Relaxed surfaces of AlCd (P-3m1)

Miller indices refer to the conventional cell with roughly a = 2.9 Å, c = 30.6 Å. A slab's termination, or an adsorbate's site, needn't be the most stable one. Unless it was free, the lattice is the bulk crystal's, which may come from another functional.

A (0001) slab (6 Al and 6 Cd atoms), relaxed in r2SCAN+rVV10:
12
Lattice="2.9049 0 0 -1.4525 2.5157 0 0 0 42.3409" pbc="T T F"
Cd 1.452 0.839 7.296
Cd 0 1.677 10.149
Cd 1.452 0.839 12.92
Al 0 1.677 15.509
Al 0 0 17.789
Al 1.452 0.839 20.034
Al 0 1.677 22.307
Al 0 0 24.552
Al 1.452 0.839 26.832
Cd 0 1.677 29.421
Cd 1.452 0.839 32.192
Cd 0 1.677 35.044

A (10-16) slab (30 Al and 30 Cd atoms), relaxed in r2SCAN+rVV10 with the first 22 atoms held:
60
Lattice="2.9049 0 0 0 34.3402 0 0 0 25.4396" pbc="T T F"
Al 0 32.946 10.813
Al 1.452 1.01 11.056
Cd 0 7.014 11.193
Cd 0 3.695 11.436
Cd 1.452 13.305 11.471
Cd 1.452 9.977 11.709
Cd 0 19.587 11.744
Cd 0 16.268 11.987
Al 1.452 22.272 12.124
Al 0 24.676 12.367
Al 1.452 27.064 12.602
Al 0 29.452 12.837
Al 1.452 31.84 13.072
Al 0 34.244 13.315
Cd 1.452 5.908 13.452
Cd 1.452 2.59 13.696
Cd 0 12.199 13.73
Cd 0 8.871 13.969
Cd 1.452 18.481 14.004
Cd 1.452 15.163 14.247
Al 0 21.166 14.384
Al 1.452 23.57 14.627
Cd 0 22.141 6.867
Cd 0 19.12 7.44
Al 1.452 24.53 7.672
Al 0 26.849 7.921
Al 1.452 29.199 8.162
Cd 1.452 12.327 8.417
Al 0 31.547 8.358
Cd 1.452 7.306 8.529
Al 1.452 33.901 8.568
Al 0 1.909 8.84
Cd 1.452 4.43 8.756
Cd 0 9.849 8.993
Cd 0 14.798 9.102
Cd 1.452 17.431 9.511
Cd 1.452 20.935 9.466
Al 0 23.433 9.89
Al 1.452 25.781 10.158
Al 0 28.142 10.403
Al 1.452 30.546 10.623
Al 0 25.971 14.816
Al 1.452 28.375 15.037
Al 0 30.735 15.282
Al 1.452 33.084 15.55
Cd 0 4.745 15.929
Cd 0 1.242 15.974
Cd 1.452 7.378 16.337
Cd 1.452 12.327 16.446
Al 1.452 20.267 16.6
Cd 0 17.747 16.684
Cd 0 14.87 16.911
Al 0 22.615 16.872
Cd 0 9.85 17.022
Al 1.452 24.969 17.081
Al 0 27.317 17.278
Al 1.452 29.667 17.518
Al 0 31.987 17.768
Cd 1.452 3.056 18
Cd 1.452 0.036 18.572

A (10-12) slab (30 Al and 30 Cd atoms), relaxed in r2SCAN+rVV10 with the first 24 atoms held:
60
Lattice="2.9049 0 0 0 31.2525 0 0 0 27.4591" pbc="T T F"
Cd 0 18.956 11.53
Al 0 29.063 11.479
Cd 1.452 15.969 11.893
Al 1.452 26.709 11.945
Cd 1.452 7.166 12.156
Al 0 24.337 12.408
Al 0 4.485 12.568
Cd 1.452 21.657 12.82
Al 1.452 2.113 13.031
Cd 1.452 12.853 13.084
Cd 0 9.867 13.446
Al 0 31.012 13.497
Cd 1.452 18.551 14.013
Al 1.452 28.658 13.962
Cd 0 15.564 14.376
Al 0 26.304 14.428
Cd 0 6.761 14.639
Al 1.452 23.932 14.891
Al 1.452 4.08 15.051
Cd 0 21.252 15.303
Al 0 1.708 15.514
Cd 0 12.448 15.567
Cd 1.452 9.462 15.929
Al 1.452 30.607 15.98
Cd 1.452 7.294 6.793
Cd 0 9.83 7.305
Al 0 5.044 7.8
Al 1.452 2.746 8.241
Cd 1.452 12.098 8.456
Al 0 0.419 8.639
Cd 1.452 19.635 8.973
Al 1.452 29.356 9.058
Cd 0 16.836 9.21
Al 0 27.018 9.519
Cd 0 7.624 9.592
Cd 0 22.157 9.913
Al 1.452 24.71 9.997
Al 1.452 4.871 10.191
Cd 0 13.627 10.494
Al 0 2.47 10.642
Cd 1.452 10.155 10.812
Al 1.452 0.139 11.066
Al 0 28.279 16.393
Cd 0 18.262 16.647
Al 1.452 25.948 16.817
Cd 1.452 14.791 16.965
Al 0 23.547 17.269
Al 0 3.707 17.462
Cd 1.452 6.26 17.546
Al 1.452 1.4 17.94
Cd 1.452 20.793 17.867
Cd 1.452 11.582 18.249
Al 0 30.314 18.401
Cd 0 8.783 18.487
Al 1.452 27.999 18.821
Cd 0 16.319 19.003
Al 0 25.672 19.218
Al 1.452 23.374 19.659
Cd 1.452 18.587 20.154
Cd 0 21.124 20.666

A (01-14) slab (30 Al and 30 Cd atoms), relaxed in r2SCAN+rVV10 with the first 22 atoms held:
60
Lattice="2.9049 0 0 0 32.4448 0 0 0 26.2411" pbc="T T F"
Al 1.452 1.329 11.177
Cd 1.452 11.845 11.275
Cd 0 8.853 11.369
Al 0 29.239 11.775
Cd 0 18.113 11.876
Cd 1.452 15.112 11.973
Al 1.452 3.986 12.075
Cd 1.452 24.372 12.48
Cd 0 21.38 12.575
Al 0 31.896 12.672
Al 1.452 6.661 12.966
Al 1.452 27.344 13.275
Al 0 2.109 13.569
Cd 0 12.625 13.667
Cd 1.452 9.633 13.761
Al 1.452 30.019 14.167
Cd 1.452 18.894 14.268
Cd 0 15.892 14.365
Al 0 4.767 14.466
Cd 0 25.152 14.872
Cd 1.452 22.16 14.966
Al 1.452 0.232 15.064
Cd 1.452 23.115 7.265
Al 1.452 2.638 7.491
Cd 0 20.455 7.475
Al 0 30.483 8.041
Al 1.452 5.24 8.321
Cd 1.452 13.172 8.404
Al 1.452 25.87 8.563
Cd 1.452 8.022 8.682
Cd 0 10.628 8.682
Al 0 0.656 8.806
Cd 1.452 18.106 8.951
Cd 0 15.554 9.314
Al 1.452 28.508 9.376
Al 0 3.324 9.804
Cd 0 23.609 9.948
Cd 1.452 20.869 10.141
Al 1.452 31.159 10.362
Al 0 5.995 10.629
Al 0 26.573 10.919
Al 0 7.432 15.322
Al 0 28.011 15.612
Al 1.452 2.847 15.879
Cd 1.452 13.137 16.1
Cd 0 10.396 16.293
Al 0 30.681 16.437
Al 1.452 5.498 16.865
Cd 0 18.452 16.927
Cd 1.452 15.899 17.29
Al 0 0.904 17.435
Cd 0 23.378 17.559
Cd 1.452 25.983 17.559
Al 1.452 8.135 17.678
Cd 1.452 20.834 17.837
Al 1.452 28.765 17.92
Al 0 3.522 18.2
Cd 0 13.551 18.766
Al 1.452 31.367 18.75
Cd 1.452 10.89 18.976

A (10-15) slab (30 Al and 30 Cd atoms), relaxed in r2SCAN+rVV10 with the first 12 atoms held:
60
Lattice="2.9049 0 0 1.4525 33.3111 0 0 0 24.4688" pbc="T T F"
Cd 2.905 18.419 11.849
Cd 1.452 12.133 12.002
Al 1.452 21.123 12.046
Al 2.905 23.539 12.126
Cd 2.905 5.837 12.152
Al 1.452 25.937 12.198
Cd 2.905 15.124 12.317
Al 2.905 28.335 12.271
Al 1.452 30.734 12.343
Al 2.905 33.149 12.422
Cd 1.452 8.829 12.466
Cd 2.905 2.543 12.62
Cd 2.905 20.512 6.822
Cd 1.452 14.709 7.058
Cd 2.905 17.414 7.407
Al 1.452 22.976 7.483
Al 2.905 25.325 7.54
Cd 2.905 4.097 7.589
Cd 2.905 8.433 7.552
Al 1.452 27.703 7.614
Cd 1.452 11.142 7.724
Al 2.905 30.071 7.687
Al 1.452 32.444 7.803
Al 1.452 1.518 7.9
Cd 1.452 6.481 9.324
Cd 1.452 19.44 9.398
Cd 2.905 13.331 9.462
Al 2.905 22.03 9.766
Al 1.452 24.431 9.85
Cd 1.452 16.21 9.945
Al 2.905 26.815 9.922
Al 1.452 29.222 9.989
Al 2.905 31.608 10.084
Al 2.905 0.749 10.174
Cd 2.905 10.014 10.214
Cd 1.452 3.558 10.263
Cd 1.452 17.404 14.206
Cd 2.905 10.947 14.255
Al 2.905 20.212 14.295
Al 1.452 22.665 14.384
Cd 1.452 4.751 14.524
Al 2.905 25.051 14.479
Al 1.452 27.458 14.547
Al 2.905 29.841 14.619
Al 1.452 32.242 14.703
Cd 2.905 7.63 15.007
Cd 1.452 1.522 15.07
Cd 1.452 14.481 15.144
Al 1.452 19.443 16.569
Cd 1.452 9.819 16.744
Al 2.905 21.828 16.666
Al 1.452 24.202 16.782
Cd 2.905 12.528 16.917
Cd 2.905 16.864 16.88
Al 2.905 26.569 16.855
Al 1.452 28.948 16.929
Al 2.905 31.296 16.986
Cd 2.905 3.548 17.062
Cd 1.452 6.253 17.411
Cd 2.905 0.449 17.647

A (10-13) slab (30 Al and 30 Cd atoms), relaxed in r2SCAN+rVV10 with the first 22 atoms held:
60
Lattice="2.9049 0 0 1.4525 31.7548 0 0 0 25.9502" pbc="T T F"
Cd 2.905 12.783 11.003
Al 2.905 26.685 10.952
Cd 1.452 9.777 11.131
Al 1.452 24.285 11.228
Cd 2.905 21.58 11.429
Cd 1.452 6.587 12.077
Al 2.905 3.883 12.279
Cd 2.905 18.39 12.375
Cd 1.452 15.385 12.503
Al 1.452 1.482 12.555
Al 1.452 30.854 12.835
Al 2.905 28.471 13.115
Cd 1.452 12.185 13.447
Al 1.452 26.087 13.395
Cd 2.905 9.179 13.575
Al 2.905 23.687 13.671
Cd 1.452 20.982 13.873
Cd 2.905 5.989 14.521
Al 1.452 3.285 14.723
Cd 1.452 17.792 14.819
Cd 2.905 14.787 14.947
Al 2.905 0.884 14.998
Cd 1.453 7.096 6.785
Cd 2.905 9.589 7.385
Cd 2.905 19.925 7.43
Al 2.905 4.784 7.581
Cd 1.453 17.273 7.647
Al 1.453 2.461 7.832
Al 2.905 0.121 8.053
Al 2.904 29.543 8.319
Cd 1.453 22.365 8.472
Al 1.452 27.182 8.558
Cd 1.453 11.781 8.668
Al 2.905 24.853 8.852
Cd 2.905 7.362 9.6
Al 1.453 4.467 9.938
Cd 2.905 15.955 9.907
Cd 1.452 19.292 10.037
Al 2.905 2.017 10.203
Al 2.905 31.401 10.452
Al 1.453 29.026 10.725
Al 2.905 30.298 15.225
Al 1.452 27.923 15.498
Al 2.905 25.552 15.747
Cd 1.452 8.277 15.913
Cd 2.905 11.614 16.043
Al 1.452 23.103 16.012
Cd 2.905 20.207 16.35
Al 2.904 2.716 17.098
Cd 1.452 15.789 17.282
Al 1.453 0.387 17.392
Cd 1.452 5.204 17.478
Al 1.453 29.781 17.631
Al 2.905 27.448 17.897
Al 1.452 25.108 18.118
Cd 1.452 10.297 18.303
Al 2.905 22.785 18.369
Cd 2.905 7.644 18.52
Cd 2.904 17.98 18.565
Cd 1.452 20.473 19.165

A (10-11) slab (30 Al and 30 Cd atoms), relaxed in r2SCAN+rVV10 with the first 28 atoms held:
60
Lattice="2.9049 0 0 1.4525 30.9473 0 0 0 28.9242" pbc="T T F"
Al 1.452 0.643 11.628
Cd 1.452 22.211 11.705
Cd 1.452 7.713 12.205
Al 1.452 29.282 12.281
Cd 1.452 13.457 12.673
Al 2.905 5.075 12.831
Al 2.905 26.973 12.934
Cd 1.452 19.211 13.143
Cd 2.905 10.509 13.274
Al 1.452 2.748 13.483
Al 1.452 24.646 13.586
Cd 2.905 16.263 13.744
Al 2.905 0.439 14.136
Cd 2.905 22.007 14.212
Cd 2.905 7.509 14.712
Al 2.905 29.077 14.789
Cd 2.905 13.252 15.181
Al 1.452 4.87 15.338
Al 1.452 26.768 15.442
Cd 2.905 19.006 15.65
Cd 1.452 10.305 15.782
Al 2.905 2.543 15.99
Al 2.905 24.441 16.093
Cd 1.452 16.059 16.251
Al 1.452 0.234 16.643
Cd 1.452 21.802 16.719
Cd 1.452 7.304 17.22
Al 1.452 28.873 17.296
Cd 1.453 7.639 6.846
Cd 2.906 10.283 7.339
Cd 1.453 12.947 7.65
Al 2.905 5.299 7.935
Al 1.453 3.029 8.615
Cd 2.906 15.354 8.904
Al 2.905 0.717 9.189
Cd 2.905 7.714 9.581
Al 2.905 29.382 9.842
Cd 2.905 12.68 10.323
Al 1.452 5.225 10.409
Cd 1.452 10.163 10.415
Cd 2.905 19.761 10.515
Al 1.452 27.069 10.496
Al 2.905 2.915 11.048
Cd 1.454 16.98 10.955
Al 2.905 24.796 11.167
Al 2.905 4.722 17.763
Al 2.905 26.582 17.852
Cd 1.453 12.418 18.06
Al 1.452 2.439 18.42
Cd 2.905 9.737 18.404
Al 1.453 24.217 18.444
Cd 2.905 19.82 18.461
Cd 2.905 14.92 18.658
Al 2.905 0.126 19.092
Cd 1.452 17.337 19.586
Al 2.904 28.77 19.718
Al 1.452 26.464 20.25
Cd 1.452 21.702 20.514
Al 2.905 24.169 20.788
Cd 2.905 19.184 21.558

A (10-11) slab (42 Al and 42 Cd atoms), relaxed in r2SCAN+rVV10 with the first 28 atoms held:
84
Lattice="2.9049 0 0 1.4525 30.9473 0 0 0 33.939" pbc="T T F"
Al 2.905 0.439 14.136
Cd 2.905 22.007 14.212
Cd 2.905 7.509 14.712
Al 2.905 29.077 14.789
Cd 2.905 13.252 15.181
Al 1.452 4.87 15.338
Al 1.452 26.768 15.442
Cd 2.905 19.006 15.65
Cd 1.452 10.305 15.782
Al 2.905 2.543 15.99
Al 2.905 24.441 16.093
Cd 1.452 16.059 16.251
Al 1.452 0.234 16.643
Cd 1.452 21.802 16.719
Cd 1.452 7.304 17.22
Al 1.452 28.873 17.296
Cd 1.452 13.048 17.688
Al 2.905 4.666 17.846
Al 2.905 26.564 17.949
Cd 1.452 18.802 18.157
Cd 2.905 10.1 18.289
Al 1.452 2.339 18.497
Al 1.452 24.237 18.601
Cd 2.905 15.854 18.758
Al 2.905 0.03 19.15
Cd 2.905 21.598 19.227
Cd 2.905 7.1 19.727
Al 2.905 28.668 19.803
Cd 1.453 7.559 6.856
Cd 2.905 10.168 7.416
Al 2.905 5.263 7.988
Cd 1.453 12.674 8.199
Al 1.452 2.998 8.677
Cd 2.905 15.102 9.199
Al 2.905 0.696 9.291
Cd 2.905 7.717 9.608
Al 2.905 29.369 9.957
Cd 1.453 10.198 10.402
Cd 2.905 19.879 10.365
Al 1.452 5.208 10.459
Cd 1.453 17.284 10.546
Al 1.452 27.1 10.585
Cd 2.905 12.648 11.039
Al 2.904 2.89 11.112
Cd 1.452 22.36 11.115
Al 2.904 24.83 11.271
Al 1.452 0.59 11.732
Cd 1.453 7.662 12.207
Al 1.452 29.219 12.388
Cd 1.452 14.4 12.83
Al 2.904 5.05 12.896
Al 2.905 26.923 13.045
Cd 1.452 19.566 13.087
Cd 2.904 10.409 13.184
Al 1.452 2.737 13.531
Cd 2.905 16.878 13.462
Al 1.452 24.552 13.68
Al 1.453 4.555 20.252
Cd 2.905 12.781 20.434
Al 1.453 26.35 20.382
Cd 2.905 18.42 20.737
Cd 1.453 9.828 20.785
Al 2.905 2.194 20.903
Al 2.906 23.976 21.002
Cd 1.452 15.688 21.367
Al 2.905 30.837 21.554
Cd 1.451 21.331 21.869
Al 1.453 28.495 22.186
Al 2.905 4.3 22.674
Cd 1.453 6.814 22.658
Al 2.906 26.16 22.756
Cd 1.453 11.96 23.217
Al 1.453 2.017 23.361
Cd 2.905 9.323 23.432
Al 1.453 23.8 23.377
Cd 2.904 19.299 23.527
Cd 2.905 14.486 23.742
Al 1.453 30.66 23.973
Al 2.906 28.349 24.595
Cd 1.452 16.856 24.776
Al 1.454 26.049 25.156
Cd 1.452 21.296 25.556
Al 2.906 23.773 25.74
Cd 2.905 18.805 26.62

A (11-22) slab (48 Al and 48 Cd atoms), relaxed in r2SCAN+rVV10 with the first 36 atoms held:
96
Lattice="5.0315 0 0 0 30.9813 0 0 0 25.8535" pbc="T T F"
Al 4.193 0.711 10.863
Cd 3.354 16.518 10.893
Al 2.516 2.949 11.074
Cd 1.677 19.394 11.164
Al 0.839 5.205 11.286
Cd 3.354 22.255 11.433
Cd 4.193 7.773 11.528
Al 1.677 24.823 11.675
Cd 0.839 10.634 11.798
Al 0 27.079 11.888
Cd 4.193 13.51 12.069
Al 3.354 29.317 12.098
Al 1.677 0.574 12.309
Cd 0.839 16.382 12.339
Al 0 2.813 12.52
Cd 4.193 19.258 12.61
Al 3.354 5.069 12.732
Cd 0.839 22.119 12.879
Cd 1.677 7.637 12.974
Al 4.193 24.687 13.121
Cd 3.354 10.498 13.244
Al 2.516 26.943 13.334
Cd 1.677 13.374 13.515
Al 0.839 29.181 13.544
Al 4.193 0.438 13.755
Cd 3.354 16.245 13.785
Al 2.516 2.676 13.966
Cd 1.677 19.122 14.056
Al 0.839 4.933 14.178
Cd 3.354 21.983 14.325
Cd 4.193 7.501 14.42
Al 1.677 24.55 14.567
Cd 0.839 10.362 14.69
Al 0 26.807 14.78
Cd 4.193 13.238 14.961
Al 3.354 29.045 14.99
Cd 2.942 9.693 7.454
Al 4.012 25.374 7.523
Cd 2.094 12.404 7.563
Cd 2.729 15.129 7.667
Al 2.432 27.538 7.752
Al 0.794 29.717 7.948
Al 4.201 0.957 8.107
Cd 4.477 7.504 8.145
Cd 3.213 22.83 8.147
Cd 2.923 17.83 8.197
Cd 1.781 20.381 8.215
Al 2.579 3.165 8.327
Al 1.006 5.325 8.527
Cd 0.48 10.322 8.78
Al 1.529 25.173 8.826
Cd 4.59 13.291 8.871
Cd 0.455 16.413 8.982
Al 4.947 27.383 9.094
Al 3.319 29.605 9.265
Al 1.677 0.834 9.445
Cd 4.323 19.893 9.611
Al 0.022 3.071 9.666
Cd 1.864 7.892 9.825
Cd 0.737 22.575 9.794
Al 3.422 5.346 9.878
Cd 3.223 11.063 10.35
Al 4.104 24.967 10.298
Cd 1.784 13.902 10.537
Al 2.468 27.216 10.514
Al 0.816 29.467 10.725
Al 1.699 0.289 15.129
Al 0.048 2.539 15.339
Cd 0.731 15.854 15.316
Cd 4.324 18.693 15.504
Al 3.443 4.788 15.556
Cd 0.652 21.863 16.029
Al 4.126 24.409 15.976
Cd 1.779 7.18 16.06
Cd 3.224 9.863 16.242
Al 2.494 26.684 16.187
Al 0.838 28.921 16.408
Al 4.228 0.151 16.588
Al 2.6 2.373 16.76
Cd 2.061 13.343 16.872
Al 0.987 4.583 17.028
Cd 2.957 16.465 16.982
Cd 2.035 19.433 17.073
Al 1.509 24.431 17.327
Al 4.968 26.591 17.526
Cd 0.734 9.375 17.639
Cd 4.334 6.925 17.707
Cd 4.624 11.926 17.657
Cd 3.07 22.251 17.708
Al 3.346 28.798 17.746
Al 1.722 0.038 17.906
Al 0.083 2.218 18.101
Cd 4.819 14.627 18.187
Al 3.535 4.382 18.33
Cd 0.422 17.352 18.291
Cd 4.605 20.063 18.399
